Relaxed surfaces of Al4Na11KF24 (R3)

Miller indices refer to the conventional cell with roughly a = 11.2 Å, c = 13.4 Å. A slab's termination, or an adsorbate's site, needn't be the most stable one. Unless it was free, the lattice is the bulk crystal's, which may come from another functional.

A (0001) slab (12 Al, 72 F, 3 K and 33 Na atoms), relaxed in r2SCAN with the first 44 atoms held:
120
Lattice="11.1269 0 0 5.5634 9.6362 0 0 0 29.0605" pbc="T T F"
Na 2.786 1.635 12.269
Na 8.318 1.595 12.269
Na 5.586 6.406 12.269
Na 11.127 6.424 12.303
Na 11.124 3.169 13.164
Na 13.948 8.049 13.164
Na 8.309 8.054 13.164
F 4.142 0.196 13.369
F 6.501 1.121 13.412
F 3.284 3.446 13.412
F 8.886 3.489 13.369
F 6.906 5.069 13.412
F 3.662 5.951 13.369
F 9.662 0.257 13.475
F 0.955 1.141 13.475
Na 5.563 3.212 13.529
F 6.074 8.239 13.475
F 12.413 5.044 13.592
F 9.289 6 13.592
F 11.679 8.228 13.592
Al 0 0 14.528
Al 5.539 0.071 14.509
Al 2.855 4.804 14.509
Al 8.296 4.762 14.509
F 4.982 1.552 15.406
F 7.292 3.538 15.406
F 4.417 4.546 15.406
F 10.628 1.398 15.553
F 9.665 4.379 15.608
F 13.629 6.181 15.608
K 11.127 6.424 15.632
F 15.729 8.505 15.553
F 10.087 8.712 15.608
F 7.024 9.369 15.553
F 13.119 3.688 15.652
F 7.761 6.067 15.652
F 12.5 9.518 15.652
Na 2.752 1.544 15.893
Na 8.414 1.611 15.893
Na 5.525 6.481 15.893
Na 5.563 3.212 16.792
Na 11.149 3.194 16.758
Na 8.318 8.019 16.758
Na 13.913 8.059 16.758
Na 2.752 4.724 7.965
Na 8.289 4.752 7.985
F 4.065 3.283 8.791
F 9.659 3.346 8.792
F 6.349 4.467 8.798
F 11.975 4.488 8.872
F 14.402 6.566 8.865
F 9.389 9.08 8.93
F 6.247 1.846 8.983
F 8.898 6.526 8.96
F 6.913 8.191 9.041
F 12.397 8.253 8.99
F 14.883 9.094 9.028
F 11.811 1.907 9.096
Na 2.856 1.4 9.203
Na 8.429 1.466 9.228
Na 5.489 6.519 9.334
Na 11.103 6.509 9.376
Al 5.542 3.224 9.875
Al 11.092 3.302 9.917
Al 13.869 7.949 9.923
Al 8.423 7.975 9.94
Na 5.576 0.016 10.383
F 4.573 2.08 10.911
F 4.946 4.658 10.854
F 10.494 4.749 10.878
K 5.563 9.629 10.914
F 10.042 2.267 11.002
F 6.996 3.118 10.983
F 12.884 6.785 10.97
F 15.279 7.524 11.023
F 9.901 7.683 10.979
F 8.053 9.418 11.02
F 12.469 3.169 11.144
F 7.466 6.889 11.109
F 13.432 9.34 11.062
Na 8.342 4.825 11.492
Na 2.805 4.854 11.483
Na 5.535 0.019 17.51
Na 16.678 9.618 17.618
F 1.355 1.739 18.008
F 9.298 2.687 17.98
F 11.638 5.037 18.049
F 4.123 6.823 17.96
F 6.545 7.611 18.019
F 3.346 0.137 18.093
F 8.909 0.159 18.068
F 3.783 2.665 18.119
F 5.996 5.059 18.104
F 9.629 6.739 18.07
F 12.047 7.66 18.109
F 6.884 1.718 18.181
Na 8.328 4.8 18.605
Na 13.894 4.801 18.563
Al 2.791 1.536 19.147
Al 8.441 1.568 19.141
Al 11.095 6.429 19.128
Al 5.524 6.525 19.092
Na 11.14 3.337 19.742
Na 8.345 7.931 19.655
Na 13.96 7.882 19.65
F 10.014 1.429 20.042
F 10.115 5.242 20.032
F 5.036 8.006 20.029
F 1.885 0.319 20.142
F 2.184 2.933 20.072
F 7.975 2.968 20.116
F 4.38 5.571 20.068
F 6.958 6.228 20.11
F 12.582 6.205 20.078
F 4.217 1.28 20.244
F 10.51 7.78 20.195
F 7.686 0.349 20.281
K 5.544 3.433 20.28
Na 11.266 9.577 20.946
Na 0.042 0.059 21.139

A (0001) slab (12 Al, 72 F, 3 K and 33 Na atoms), relaxed in r2SCAN with the first 40 atoms held:
120
Lattice="11.1269 0 0 5.5634 9.6362 0 0 0 28.1616" pbc="T T F"
Na 2.786 1.635 12.269
Na 8.318 1.595 12.269
Na 5.586 6.406 12.269
Na 11.127 6.424 12.303
Na 11.124 3.169 13.164
Na 13.948 8.049 13.164
Na 8.309 8.054 13.164
F 4.142 0.196 13.369
F 6.501 1.121 13.412
F 3.284 3.446 13.412
F 8.886 3.489 13.369
F 6.906 5.069 13.412
F 3.662 5.951 13.369
F 9.662 0.257 13.475
F 0.955 1.141 13.475
Na 5.563 3.212 13.529
F 6.074 8.239 13.475
F 12.413 5.044 13.592
F 9.289 6 13.592
F 11.679 8.228 13.592
Al 0 0 14.528
Al 5.539 0.071 14.509
Al 2.855 4.804 14.509
Al 8.296 4.762 14.509
F 4.982 1.552 15.406
F 7.292 3.538 15.406
F 4.417 4.546 15.406
F 10.628 1.398 15.553
F 9.665 4.379 15.608
F 13.629 6.181 15.608
K 11.127 6.424 15.632
F 15.729 8.505 15.553
F 10.087 8.712 15.608
F 7.024 9.369 15.553
F 13.119 3.688 15.652
F 7.761 6.067 15.652
F 12.5 9.518 15.652
Na 2.752 1.544 15.893
Na 8.414 1.611 15.893
Na 5.525 6.481 15.893
Na 0 0 7.782
Na 5.529 0.373 8.245
F 6.68 2.236 8.247
F 4.16 2.733 8.247
Na 8.04 4.602 8.245
Na 3.122 4.662 8.245
F 5.85 4.667 8.247
F 9.758 3.388 8.619
F 14.44 6.757 8.619
F 9.182 9.127 8.619
F 12.145 4.376 8.74
F 8.844 6.566 8.74
F 12.391 8.33 8.74
F 11.712 1.774 8.856
F 6.807 8.242 8.856
F 14.861 9.256 8.856
Na 11.127 6.424 9.229
Na 2.741 1.467 9.344
Na 8.486 1.641 9.344
Al 5.563 3.212 9.322
Na 5.463 6.528 9.344
Al 11.153 3.269 9.758
Al 8.381 7.979 9.758
Al 13.846 8.024 9.758
F 5.158 1.728 10.288
F 7.051 3.603 10.288
F 4.481 4.305 10.288
F 10.627 4.716 10.737
F 12.856 6.845 10.737
F 9.898 7.711 10.737
F 10.067 2.259 10.831
F 15.264 7.589 10.831
F 8.049 9.425 10.831
F 12.599 2.971 10.855
F 7.401 6.876 10.855
F 13.381 9.425 10.855
K 0 0 11.342
Na 8.439 4.915 11.674
Na 13.778 4.851 11.674
Na 11.164 9.506 11.674
Na 5.563 3.212 17.037
Na 11.151 3.195 16.963
Na 8.319 8.017 16.963
Na 13.911 8.06 16.963
F 3.411 0.263 17.887
F 9.005 0.29 17.893
F 1.312 1.692 17.893
F 6.913 1.72 17.904
F 3.597 2.79 17.904
F 9.194 2.823 17.887
F 6.181 5.126 17.904
F 4.085 6.55 17.887
F 6.373 7.654 17.893
F 11.729 5.069 17.956
F 9.652 6.58 17.956
F 12 7.623 17.956
Na 0 0 18.767
Na 5.581 0.01 18.753
Na 2.782 4.798 18.753
Na 8.327 4.828 18.753
Al 2.776 1.575 19.001
Al 8.375 1.616 19.001
Al 5.54 6.445 19.001
Al 11.127 6.424 19.042
F 1.898 0.335 19.959
F 7.504 0.39 19.985
F 4.253 1.382 19.986
F 9.888 1.476 19.959
F 2.15 2.943 19.985
F 7.803 2.992 19.986
F 10.217 5.221 20.015
F 4.634 5.262 19.986
F 12.624 6.237 20.015
F 7.037 6.303 19.985
F 4.905 7.825 19.959
F 10.54 7.814 20.015
Na 11.125 3.251 20.257
Na 8.38 8.012 20.257
Na 13.876 8.009 20.257
K 5.563 3.212 21.042

A (02-21) slab (12 Al, 72 F, 3 K and 33 Na atoms), relaxed in r2SCAN with the first 44 atoms held:
120
Lattice="11.0393 0 0 -5.4318 9.6106 0 0 0 29.168" pbc="T T F"
Na 11.016 0.013 12.316
Na 5.479 0.055 12.315
Na 2.736 4.818 12.322
Na 8.279 4.826 12.278
F 1.828 1.061 13.15
F 7.187 1.163 13.147
F -1.001 5.919 13.149
F 4.468 6.035 13.121
F 9.7 1.455 13.413
K -2.748 8.044 13.438
Na 5.736 3.139 13.472
Na 2.951 7.86 13.521
Na 0.178 3.152 13.584
F 1.497 6.145 13.607
F 6.941 5.936 13.659
F 4.293 1.392 13.781
F 2.612 3.363 13.966
F 8.071 3.378 14.003
F -0.038 8.16 13.982
F 5.583 8.136 14.05
Al 8.258 1.651 14.505
Al 2.714 1.694 14.625
Al 0.005 6.438 14.578
Al 5.468 6.386 14.585
F 5.336 4.655 15.13
F 2.997 9.544 15.068
F 0.025 4.736 15.175
F 2.806 0.055 15.355
F 1.119 1.941 15.439
F -1.515 6.734 15.539
F 3.965 6.767 15.494
Na 5.248 0.113 15.613
F 6.791 1.839 15.589
Na 8.091 4.983 15.608
Na 10.771 0.16 15.672
F 9.374 2.176 15.812
Na 2.843 4.782 15.754
F 6.508 6.778 16.021
F 0.994 6.974 15.989
F 3.594 2.343 16.079
Na 2.759 8.047 16.815
Na 5.497 3.234 16.853
Na -0.04 3.275 16.851
Na -2.783 8.039 16.858
Na 8.698 1.906 8.206
Na -0.132 6.055 8.274
F -1.197 3.912 8.418
F 1.712 7.239 8.642
K 3.042 4.915 8.668
F -3.76 7.214 8.725
F 4.495 2.407 8.824
F 1.258 3.079 8.858
F -1.238 7.785 8.914
Na 5.845 9.153 8.992
F 7.862 0.072 9.134
F 7.041 2.87 9.127
F 4.21 7.747 9.088
F 2.397 0.022 9.233
Na 5.397 0.098 9.218
Na 7.795 4.976 9.188
F 5.485 4.839 9.291
F -0.665 1.572 9.57
Al -0.17 3.319 9.9
Al -2.727 8.019 9.93
Al 2.68 8.067 9.945
Al 5.512 3.205 10.058
F 0.308 5.039 10.133
Na 2.619 1.891 10.391
F -2.444 6.41 10.724
F 2.89 6.49 10.818
F 5.703 1.61 10.861
F -1.678 3.486 10.873
Na 5.252 6.449 10.927
F 1.169 8.406 10.883
F 3.986 3.591 10.978
F -4.235 8.248 10.997
Na 8.193 1.505 11.147
F -1.648 8.769 11.184
Na -0.204 6.765 11.308
F 3.635 8.885 11.319
F 0.768 2.862 11.362
F 6.468 3.963 11.405
F -1.004 9.002 17.648
F 7.427 4.114 17.658
Na 2.937 1.13 17.757
F 4.715 8.698 17.755
F 1.652 5.164 17.932
K 8.212 1.552 18.03
Na -0.127 6.499 18.011
F 4.166 4.846 18.055
Na 5.703 6.523 18.062
F -0.247 1.513 18.309
F 5.453 1.598 18.339
F -2.853 6.458 18.296
F 1.429 9.009 18.257
F -3.928 9.215 18.325
F -1.191 4.486 18.381
F 2.55 2.935 18.674
Al 8.234 4.856 19.149
Al -0.084 9.573 19.125
Al 2.769 4.613 19.223
Al 5.548 9.533 19.205
F 6.554 5.105 19.792
F -0.19 7.935 19.825
F 3.789 0.424 19.912
F 3.029 6.296 19.868
F 9.392 0.084 19.979
F 8.281 3.242 19.957
F 5.841 7.911 20.012
Na -0.415 3.073 20.065
Na -2.618 7.877 20.075
Na 6.006 2.897 20.152
Na 2.24 8.341 20.285
F 1.473 4.238 20.436
F 6.335 0.602 20.463
F 0.764 0.861 20.511
F 4.008 3.979 20.513
F -2.092 5.683 20.531
Na 2.556 2.117 20.72
Na 4.96 6.051 20.873

A (10-11) slab (8 Al, 48 F, 2 K and 22 Na atoms), relaxed in r2SCAN with the first 32 atoms held:
80
Lattice="7.837 0 0 -0.0619 7.8368 0 0 0 30.0575" pbc="T T F"
F 7.386 0.27 12.133
Na 2.044 2.006 12.111
F 3.478 4.29 12.193
F 4.094 2.108 13.368
F 0.212 6.032 13.479
F 1.675 0.323 13.56
F 5.565 4.132 13.76
Al 3.807 3.802 13.929
Na 7.763 3.837 13.866
Na 3.775 7.761 13.897
Al 7.717 7.778 13.883
F 2.065 3.413 14.145
F 5.968 7.372 14.198
F 7.439 1.672 14.262
F 3.547 5.525 14.441
F 0.248 7.441 15.617
F 4.109 3.316 15.656
Na 5.639 5.679 15.666
Na 1.94 1.956 15.914
Na 5.974 2.029 15.933
F 3.396 0.186 16.036
F 7.213 4.089 16.046
Na 1.927 5.99 15.987
F 1.655 4.123 17.271
F 0.16 2.067 17.356
F 4.2 6.06 17.44
F 5.497 0.47 17.536
Al 7.764 3.806 17.744
Na 3.809 3.84 17.812
Al 3.71 7.794 17.778
Na 7.669 7.762 17.778
F 2.014 7.23 18.048
F 7.537 7.271 7.8
F 4.303 3.453 7.881
Na 5.957 5.75 8.106
F 3.336 0.209 8.216
Na 6.027 2.135 8.177
Na 2.415 2.297 8.235
F 7.369 4.017 8.163
Na 1.593 6.257 8.254
F 1.771 4.258 9.418
F 0.398 2.109 9.529
F 4.273 6.143 9.632
F 5.508 0.563 9.709
Al 3.793 0.015 9.941
Na 7.729 0.019 9.914
Al 0.057 3.834 9.879
Na 3.946 3.955 9.975
F 7.606 5.597 10.154
F 3.351 1.759 10.282
F 2.028 7.308 10.264
F 6.168 3.456 10.369
F 0.546 3.654 11.619
F 4.066 7.662 11.709
Na 5.655 1.71 11.787
Na 1.713 5.714 11.808
K 5.795 5.823 11.905
F 3.284 1.681 18.095
F 7.562 5.563 18.133
F 6.029 3.459 18.234
F 0.444 3.55 19.501
F 4.038 7.622 19.545
Na 1.56 5.693 19.72
Na 1.814 1.701 19.793
Na 5.484 1.7 19.755
K 5.661 5.692 19.849
F 7.493 0.51 19.851
F 3.355 4.277 19.89
F 1.594 7.635 21.175
F 3.577 2.046 21.25
F 5.473 3.53 21.426
Al 3.704 3.802 21.538
F 7.671 6.017 21.494
Al 7.671 7.785 21.497
Na 3.727 7.647 21.837
F 5.94 7.797 21.785
Na 7.754 3.63 21.901
F 4.021 5.422 22.11
F 2.114 3.799 22.219
F 0.152 1.397 22.385

A (01-12) slab (8 Al, 48 F, 2 K and 22 Na atoms), relaxed in r2SCAN with the first 32 atoms held:
80
Lattice="7.837 0 0 0 11.1269 0 0 0 26.9266" pbc="T T F"
Na 5.577 2.818 11.927
Na 5.573 8.306 11.929
F 1.593 0.582 11.97
Al 7.702 0.024 12.083
F 5.906 5.053 12.076
Na 3.713 5.541 12.137
Al 7.655 5.563 12.139
Na 3.748 0 12.155
F 1.551 6.062 12.179
F 5.964 10.575 12.178
Na 1.92 8.277 12.335
Na 1.866 2.812 12.373
F 0.186 4.103 13.132
F 0.365 9.753 13.128
F 3.97 7.465 13.299
F 4.138 1.838 13.454
F 7.516 1.04 13.553
F 7.315 6.525 13.627
F 3.272 4.221 13.84
F 3.354 9.841 14.002
Na 1.572 0.003 14.725
F 1.952 2.241 14.71
F 1.941 7.843 14.77
K 5.654 0 14.883
Al 3.648 2.831 14.915
Na 7.607 2.808 14.893
Al 3.683 8.272 14.891
Na 7.639 8.341 14.87
Na 1.817 5.563 14.999
F 5.441 8.625 15.003
F 5.373 3.366 15.105
Na 5.85 5.602 15.065
F 4.139 1.727 7.984
F 3.975 7.346 8.014
F 3.407 4.259 8.466
F 3.229 9.849 8.466
Na 5.026 11.075 8.921
K 5.569 5.641 9.001
F 1.932 2.269 9.3
Al 3.7 2.752 9.339
F 1.844 7.823 9.423
Al 3.591 8.365 9.37
Na 7.668 2.801 9.505
Na 7.603 8.439 9.497
F 5.394 8.879 9.528
F 5.481 3.179 9.599
Na 2.153 5.594 9.708
Na 2.057 0.075 9.753
F 3.994 1.283 10.436
F 3.963 6.962 10.509
F 0.178 4.688 10.561
F 0.156 10.234 10.556
F 3.337 3.71 10.908
F 3.287 9.363 10.909
F 7.191 1.451 11.106
F 7.239 7.034 11.129
F 3.946 6.679 15.737
F 3.926 1.457 16.066
F 0.127 4.599 16.138
F 0.235 10.084 16.201
F 3.101 3.824 16.347
F 3.366 9.08 16.502
F 7.417 1.409 16.561
F 7.319 7.015 16.593
Na 1.474 2.667 17.336
Na 1.423 8.311 17.32
Na 3.744 10.984 17.536
F 5.915 5.043 17.573
Na 3.747 5.503 17.554
F 1.616 6.101 17.603
F 5.947 10.567 17.559
F 1.641 0.472 17.713
Al 7.695 5.571 17.693
Al 7.715 11.111 17.721
Na 6.327 2.825 17.994
Na 6.334 8.385 18.121
F 0.26 4.079 18.57
F 0.234 9.645 18.66
F 7.276 1.084 19.01
F 7.318 6.62 19.042
